Relaxed surfaces of Ni4AlAs3 (P-6m2)

Miller indices refer to the conventional cell with roughly a = 3.6 Å, c = 9.9 Å. A slab's termination, or an adsorbate's site, needn't be the most stable one. Unless it was free, the lattice is the bulk crystal's, which may come from another functional.

A (10-13) slab (5 Al, 15 As and 20 Ni atoms), relaxed in r2SCAN with the first 15 atoms held:
40
Lattice="3.6234 0 0 1.8117 13.586 0 0 0 24.7501" pbc="T T F"
Ni 3.623 9.708 10.391
Al 3.623 4.164 10.866
Ni 1.812 5.783 10.972
As 3.623 7.293 10.972
Ni 3.623 1.82 11.515
As 1.812 9.87 11.998
Ni 3.623 11.481 12.096
As 1.812 13.171 12.269
Ni 1.812 7.533 12.654
Al 1.812 1.989 13.129
Ni 3.623 3.609 13.234
As 1.812 5.119 13.235
Ni 3.623 13.231 13.778
As 3.623 7.695 14.26
Ni 1.812 9.307 14.358
As 3.623 0.359 7.443
As 3.623 3.623 7.647
Ni 1.812 1.856 7.788
Al 1.812 6.655 8.168
Ni 1.812 11.778 8.394
As 1.812 9.492 8.543
Ni 3.623 8.047 8.705
Ni 1.812 3.982 9.131
Ni 3.623 5.623 9.061
Ni 3.623 0.161 9.829
As 3.623 12.085 9.765
As 1.812 1.845 10.063
As 3.623 11.003 14.647
Ni 3.623 5.344 15.022
Al 1.812 13.403 15.173
As 3.623 2.848 15.404
Ni 1.812 1.297 15.74
Ni 1.812 11.127 16.184
Ni 3.623 7.386 16.508
Ni 1.812 3.561 16.693
As 1.812 5.821 16.726
As 1.812 8.869 16.794
Al 3.623 12.496 17.101
Ni 3.623 0.459 17.405
As 1.812 1.657 18.146

A (10-13) slab (10 Al, 30 As and 40 Ni atoms), relaxed in r2SCAN with the first 30 atoms held:
80
Lattice="3.6234 0 0 0 27.172 0 0 0 25.2927" pbc="T T F"
Al 0 4.164 10.866
Al 1.812 17.75 10.866
Ni 1.812 5.783 10.972
As 0 7.293 10.972
Ni 0 19.369 10.972
As 1.812 20.879 10.972
Ni 0 1.82 11.515
Ni 1.812 15.406 11.515
As 1.812 9.87 11.998
As 0 23.456 11.998
Ni 0 11.481 12.096
Ni 1.812 25.067 12.096
As 1.812 13.171 12.269
As 0 26.757 12.269
Ni 1.812 7.533 12.654
Ni 0 21.119 12.654
Al 1.812 1.989 13.129
Al 0 15.575 13.129
Ni 0 3.609 13.234
As 1.812 5.119 13.235
Ni 1.812 17.195 13.234
As 0 18.705 13.235
Ni 0 13.231 13.778
Ni 1.812 26.817 13.778
As 0 7.695 14.26
As 1.812 21.281 14.26
Ni 1.812 9.307 14.358
Ni 0 22.893 14.358
As 0 10.996 14.531
As 1.812 24.582 14.531
As 0 0.357 7.445
As 1.812 14.025 7.457
As 0 3.632 7.649
As 1.812 17.255 7.716
Ni 1.812 1.861 7.788
Ni 0 15.513 7.79
Al 1.812 6.695 8.186
Ni 1.812 11.816 8.37
Ni 0 25.347 8.393
As 1.812 9.528 8.566
Al 0 19.903 8.61
As 0 23.048 8.646
Ni 0 8.083 8.742
Ni 1.812 21.538 8.763
Ni 1.812 3.989 9.132
Ni 0 5.636 9.056
Ni 0 17.586 9.164
Ni 0 0.163 9.825
As 0 12.097 9.751
Ni 1.812 13.744 9.844
As 1.812 25.667 9.755
As 1.812 1.85 10.062
As 0 15.406 10.064
Ni 0 9.754 10.433
Ni 1.812 23.3 10.42
Ni 1.812 18.929 15.039
Ni 0 5.36 15.057
Al 1.812 13.45 15.166
Al 0 27.034 15.154
As 0 2.865 15.407
As 1.812 16.437 15.405
Ni 1.812 1.312 15.739
Ni 0 14.908 15.733
Ni 1.812 11.192 16.074
Ni 0 24.736 16.098
Ni 1.812 20.997 16.51
Ni 0 7.405 16.551
Ni 1.812 3.564 16.703
Ni 0 17.163 16.693
As 0 19.424 16.725
As 1.812 5.816 16.77
As 1.812 8.889 16.838
As 0 22.49 16.778
Al 1.812 26.084 17.034
Al 0 12.574 17.133
Ni 0 10.122 17.298
Ni 0 0.463 17.396
Ni 1.812 14.224 17.366
As 1.812 1.652 18.148
As 0 15.302 18.198

A (10-12) slab (8 Al, 24 As and 32 Ni atoms), relaxed in r2SCAN with the first 28 atoms held:
64
Lattice="7.2468 0 0 0 11.6338 0 0 0 24.5547" pbc="T T F"
As 0 9.081 10.678
As 3.623 9.081 10.678
As 1.812 3.465 10.806
As 5.435 3.465 10.806
Ni 0 1.774 10.965
Ni 3.623 1.774 10.965
Ni 1.812 7.6 10.971
Ni 5.435 7.6 10.971
As 1.812 0.174 11.182
As 5.435 0.174 11.182
Al 0 5.991 11.182
Al 3.623 5.991 11.182
Ni 0 3.818 12.274
Ni 3.623 3.818 12.274
Ni 1.812 9.644 12.28
Ni 5.435 9.644 12.28
As 1.812 7.389 13.32
As 5.435 7.389 13.32
As 0 1.772 13.448
As 3.623 1.772 13.448
Ni 1.812 0.081 13.607
Ni 5.435 0.081 13.607
Ni 0 5.907 13.613
Ni 3.623 5.907 13.613
Al 1.812 4.298 13.824
Al 5.435 4.298 13.824
As 0 10.115 13.824
As 3.623 10.115 13.824
As 1.561 10.126 7.589
As 0.015 4.937 8.03
As 3.649 5.081 8.086
As 5.397 10.976 8.093
Ni 1.842 0.63 8.261
Ni 3.704 9.407 8.341
Ni 5.455 3.339 8.449
Al 4.992 7.468 8.417
Ni 6.826 9.244 8.38
As 3.724 1.835 8.508
As 7.207 1.839 8.508
Ni 1.845 3.255 8.517
Al 2.139 7.684 8.501
Ni 7.236 7.02 9.115
Ni 1.84 5.474 9.557
Ni 5.42 5.452 9.611
Ni 7.232 11.326 9.687
Ni 3.667 11.366 9.723
Ni 0.198 8.026 14.925
Ni 1.911 2.082 15.025
Ni 5.362 2.076 15.035
Ni 3.333 8.033 14.997
Ni 5.365 6.694 15.488
As 5.525 0.023 16.149
Al 3.675 3.363 16.058
Ni 1.48 4.406 16.105
Ni 5.886 4.385 16.116
Ni 3.61 10.208 16.094
As 1.668 11.625 16.123
Al 0.028 2.556 16.19
As 3.369 5.85 16.199
Ni 7.181 10.108 16.151
As 0.121 6.155 16.447
Ni 3.597 1.056 16.482
As 5.344 8.718 16.631
As 1.765 8.702 16.66

A (10-11) slab (8 Al, 24 As and 32 Ni atoms), relaxed in r2SCAN with the first 22 atoms held:
64
Lattice="7.2468 0 0 1.8117 10.2861 0 0 0 25.9336" pbc="T T F"
As 3.623 3.388 11.35
As 7.247 3.388 11.35
Ni 1.812 7.19 11.469
Ni 5.435 7.19 11.469
As 1.812 0.623 11.562
As 5.435 0.623 11.562
Ni 1.812 9.553 12.226
Ni 5.435 9.553 12.226
Al 3.623 8.052 12.844
Al 7.247 8.052 12.844
Ni 3.623 1.579 12.967
Ni 7.247 1.579 12.967
As 1.812 5.515 13.129
As 5.435 5.515 13.129
Ni 3.623 3.921 13.717
Ni 7.247 3.921 13.717
As 1.812 2.431 14.338
As 5.435 2.431 14.338
Ni 3.623 6.233 14.458
Ni 7.247 6.233 14.458
As 1.812 9.952 14.551
As 5.435 9.952 14.551
As 5.49 6.89 7.156
As 1.835 7.671 7.311
Ni 7.693 5.852 7.935
As 5.278 4.484 8.031
Ni 3.312 5.834 8.002
As 1.96 4.029 8.119
Ni 7.03 8.147 8.42
Ni 3.884 8.163 8.384
As 7.217 1.492 8.515
As 3.618 1.309 8.581
Ni 7.143 3.725 9.057
Ni 1.706 0.199 9.274
Ni 5.536 0.166 9.283
Al 1.832 8.814 9.709
Al 5.43 9.109 9.906
Ni 5.289 2.438 10.034
Ni 1.91 2.472 10.043
As 7.249 6.53 10.121
As 3.63 6.556 10.153
Ni 1.832 4.893 10.519
Ni 5.42 4.873 10.616
Ni 3.629 8.671 15.469
Ni 7.244 8.728 15.521
Al 1.778 7.144 15.613
Al 5.479 7.152 15.644
Ni 1.41 0.801 16.044
Ni 5.789 0.828 16.026
As 3.659 4.532 16.102
As 7.279 4.633 16.226
Ni 1.832 3.131 16.557
Ni 5.462 3.14 16.583
Ni 5.369 10.116 16.814
Ni 1.964 5.454 17.348
Ni 5.373 5.458 17.364
As 3.638 2.02 17.48
As 7.257 1.972 17.552
Al 3.677 6.997 17.772
Ni 5.847 7.94 17.829
Ni 1.537 7.98 17.769
As 3.421 9.497 17.899
As 7.358 9.716 17.937
Al 7.312 6.27 18.347

A (10-10) slab (4 Al, 12 As and 16 Ni atoms), relaxed in r2SCAN with the first 12 atoms held:
32
Lattice="3.6234 0 0 0 9.7958 0 0 0 25.4859" pbc="T T F"
Ni 0 1.241 11.174
Ni 0 3.668 11.174
Ni 0 6.128 11.174
Ni 0 8.555 11.174
Al 1.812 0 12.22
As 1.812 4.898 12.22
As 0 2.33 13.266
As 0 7.466 13.266
Ni 1.812 1.241 14.312
Ni 1.812 3.668 14.312
Ni 1.812 6.128 14.312
Ni 1.812 8.555 14.312
As 0 2.443 7.118
As 0 7.353 7.118
Ni 1.812 1.249 8.002
Ni 1.812 8.546 8.002
Ni 1.812 3.638 8.204
Ni 1.812 6.158 8.204
Al 0 0 9.024
As 0 4.898 9.017
As 1.812 2.243 10.119
As 1.812 7.553 10.119
Al 0 0 15.271
As 0 4.898 15.278
As 1.812 2.448 16.483
As 1.812 7.348 16.483
Ni 0 1.257 17.323
Ni 0 3.717 17.309
Ni 0 6.079 17.309
Ni 0 8.539 17.323
Al 1.812 0 17.979
As 1.812 4.898 18.378

A (10-12) slab (16 Al, 48 As and 64 Ni atoms), relaxed in r2SCAN with the first 56 atoms held:
128
Lattice="11.6338 0 0 0 14.4937 0 0 0 24.5547" pbc="T T F"
As 9.081 0 10.678
As 9.081 3.623 10.678
As 9.081 7.247 10.678
As 9.081 10.87 10.678
As 3.465 1.812 10.806
As 3.465 5.435 10.806
As 3.465 9.059 10.806
As 3.465 12.682 10.806
Ni 1.774 0 10.965
Ni 7.6 1.812 10.971
Ni 1.774 3.623 10.965
Ni 7.6 5.435 10.971
Ni 1.774 7.247 10.965
Ni 7.6 9.059 10.971
Ni 1.774 10.87 10.965
Ni 7.6 12.682 10.971
Al 5.991 0 11.182
As 0.174 1.812 11.182
Al 5.991 3.623 11.182
As 0.174 5.435 11.182
Al 5.991 7.247 11.182
As 0.174 9.059 11.182
Al 5.991 10.87 11.182
As 0.174 12.682 11.182
Ni 3.818 0 12.274
Ni 9.644 1.812 12.28
Ni 3.818 3.623 12.274
Ni 9.644 5.435 12.28
Ni 3.818 7.247 12.274
Ni 9.644 9.059 12.28
Ni 3.818 10.87 12.274
Ni 9.644 12.682 12.28
As 7.389 1.812 13.32
As 7.389 5.435 13.32
As 7.389 9.059 13.32
As 7.389 12.682 13.32
As 1.772 0 13.448
As 1.772 3.623 13.448
As 1.772 7.247 13.448
As 1.772 10.87 13.448
Ni 5.907 0 13.613
Ni 0.081 1.812 13.607
Ni 5.907 3.623 13.613
Ni 0.081 5.435 13.607
Ni 5.907 7.247 13.613
Ni 0.081 9.059 13.607
Ni 5.907 10.87 13.613
Ni 0.081 12.682 13.607
As 10.115 0 13.824
Al 4.298 1.812 13.824
As 10.115 3.623 13.824
Al 4.298 5.435 13.824
As 10.115 7.247 13.824
Al 4.298 9.059 13.824
As 10.115 10.87 13.824
Al 4.298 12.682 13.824
As 10.05 8.539 7.456
As 10.359 12.548 7.634
As 10.314 2.073 7.786
As 4.992 0.005 8.054
As 5.12 3.679 8.088
As 11.134 5.395 8.101
As 5.106 7.189 8.06
As 4.958 10.85 8.075
Ni 9.365 0.036 8.342
Ni 0.467 9.065 8.273
Ni 9.406 10.555 8.31
Al 7.921 12.607 8.324
As 1.901 0.272 8.422
Ni 3.422 1.921 8.44
Ni 9.283 4.059 8.42
Al 7.306 5.302 8.363
Ni 9.222 6.64 8.441
Al 7.721 2.288 8.525
Ni 3.343 5.509 8.473
As 1.806 7.218 8.494
Ni 3.179 9.169 8.522
As 1.726 10.954 8.47
Ni 3.248 12.776 8.529
As 1.93 3.685 8.565
Al 7.631 8.417 8.56
Ni 0.636 12.94 8.789
Ni 7.084 0.091 9.13
Ni 7.09 10.671 9.124
Ni 11.437 0.653 9.327
Ni 5.43 8.964 9.531
Ni 5.518 12.65 9.499
Ni 5.516 1.88 9.578
Ni 11.386 3.464 9.557
Ni 5.428 5.446 9.667
Ni 11.315 7.198 9.709
Ni 11.297 10.899 9.786
Ni 8.05 10.822 14.762
Ni 2.084 1.874 14.909
Ni 8.005 3.662 14.944
Ni 7.916 0.211 14.982
Ni 2.031 5.416 14.995
Ni 7.936 6.982 14.994
Ni 2.09 8.916 15.044
Ni 2.102 12.724 15.002
Ni 0.527 10.852 15.39
Ni 6.415 12.617 15.406
Ni 0.52 0.067 15.454
Ni 6.566 9.074 15.553
As 5.589 0.293 15.994
As 11.519 5.464 16.035
As 5.646 6.937 16.039
Ni 10.157 3.533 16.077
As 5.997 3.624 16.06
Ni 10.094 7.385 16.078
Al 2.933 10.849 16.122
Ni 9.947 14.091 16.143
Al 2.895 0.156 16.218
Ni 4.276 2.215 16.159
Ni 4.255 5.017 16.17
Al 2.983 7.079 16.199
Ni 4.297 8.941 16.194
Ni 9.967 11.259 16.185
Ni 4.245 12.805 16.255
Al 2.36 3.603 16.417
As 0.147 8.873 16.361
As 8.816 1.69 16.534
As 0.2 2.04 16.527
As 8.701 9.245 16.491
As 8.773 5.408 16.572
As 5.514 10.859 16.707
As 8.297 12.663 16.657
As 0.18 12.674 16.781

A (10-11) slab (16 Al, 48 As and 64 Ni atoms), relaxed in r2SCAN with the first 44 atoms held:
128
Lattice="10.4445 0 0 -2.5141 14.274 0 0 0 25.9336" pbc="T T F"
Al 7.93 1.397 11.353
Al 7.302 4.965 11.353
Al 6.673 8.534 11.353
Al 6.045 12.102 11.353
Ni 1.555 0.274 11.476
Ni 0.926 3.842 11.476
Ni 0.298 7.411 11.476
Ni -0.331 10.979 11.476
As 5.117 2.741 11.638
As 4.488 6.309 11.638
As 3.86 9.878 11.638
As 3.231 13.446 11.638
Ni 3.862 0.68 12.226
Ni 3.233 4.249 12.226
Ni 2.605 7.817 12.226
Ni 1.976 11.386 12.226
As 2.08 2.206 12.847
As 1.451 5.774 12.847
As 0.823 9.343 12.847
As 0.194 12.911 12.847
Ni 6.138 1.081 12.967
Ni 5.51 4.65 12.967
Ni 4.881 8.218 12.967
Ni 4.253 11.787 12.967
As 9.487 3.511 13.06
As 8.858 7.079 13.06
As 8.23 10.648 13.06
As 7.601 14.216 13.06
Ni 8.465 1.491 13.724
Ni 7.837 5.06 13.724
Ni 7.208 8.628 13.724
Ni 6.58 12.197 13.724
Al 6.673 3.015 14.341
Al 6.045 6.583 14.341
Al 5.416 10.152 14.341
Al 4.788 13.72 14.341
Ni 0.298 1.892 14.464
Ni -0.331 5.461 14.464
Ni -0.959 9.029 14.464
Ni -1.588 12.597 14.464
As 4.488 0.791 14.627
As 3.86 4.359 14.627
As 3.231 7.927 14.627
As 2.603 11.496 14.627
As 1.485 0.259 7.138
As 0.451 4.165 7.068
As -0.671 10.506 7.066
As 0.848 7.506 7.227
Ni 0.009 2.036 7.702
Ni -1.807 12.358 7.698
Ni -0.782 5.94 7.883
Ni -1.223 8.419 7.892
Al 6.95 14.095 8.004
Al 8.563 3.869 8.322
Al 7.536 6.842 8.251
Al 7.484 9.984 8.327
As 6.223 1.105 8.568
As 5.686 4.727 8.601
Ni 1.518 5.665 8.61
As 4.985 8.197 8.593
Ni 0.858 9.462 8.591
As 4.342 11.781 8.601
Ni 2.206 2.044 8.667
Ni 0.252 13.127 8.662
Ni 8.472 1.608 9.051
Ni 6.618 12.075 9.054
Ni 4.506 2.646 9.362
Ni 3.808 6.173 9.372
Ni 3.177 9.797 9.393
Ni 2.619 13.316 9.361
As 2.058 7.721 9.74
As 2.708 4.088 9.768
As 1.395 11.356 9.764
As 3.465 0.617 9.886
Ni 6.762 3.099 9.911
Ni 5.505 10.074 9.894
Ni 4.9 13.746 9.886
As 0.296 1.896 10.018
Ni 6.064 6.604 10.013
As -1.591 12.589 10.008
As -0.334 5.453 10.108
As -0.957 9.036 10.119
Ni 8.455 7.007 10.648
Ni 9.07 3.433 10.748
Ni 7.804 10.575 10.749
Ni 7.177 14.138 10.674
Ni 2.01 5.869 15.141
Ni 0.777 12.983 15.102
Ni 2.632 2.34 15.208
Ni 1.375 9.394 15.203
As 0.877 3.85 15.775
As 0.263 7.377 15.771
As 1.551 0.269 15.864
As -0.303 10.977 15.892
Ni 3.61 9.845 15.998
Ni 3.069 13.393 15.985
Ni 4.874 2.743 16.107
As 8.079 5.194 16.052
Ni 4.201 6.262 16.095
As 6.974 12.181 16.123
As 9.01 1.625 16.205
As 7.892 8.706 16.209
Ni 7.295 3.102 16.631
Ni 6.06 10.03 16.638
Ni 5.43 13.847 16.628
Ni 6.541 6.927 16.668
Ni 3.762 0.509 16.854
Ni 1.889 11.469 16.9
Al 6.208 1.073 17.035
Al 5.633 4.729 16.985
Al 4.422 11.77 16.998
Al 4.625 8.222 17.239
Ni 7.721 14.088 17.349
Ni 9.517 3.874 17.355
Ni 9.001 6.807 17.381
Ni 8.341 10.784 17.394
As 2.347 5.932 17.561
As 3.36 2.567 17.888
Ni 1.396 3.699 18.021
Ni 0.718 7.723 18.004
As 2.267 9.419 18.001
Ni 1.773 0.897 18.165
Ni 0.158 10.401 18.173
As 1.081 13.056 18.406
As -0.219 1.939 18.626
As -1.397 8.817 18.68
As -1.374 12.663 18.743
As -0.005 5.531 18.801
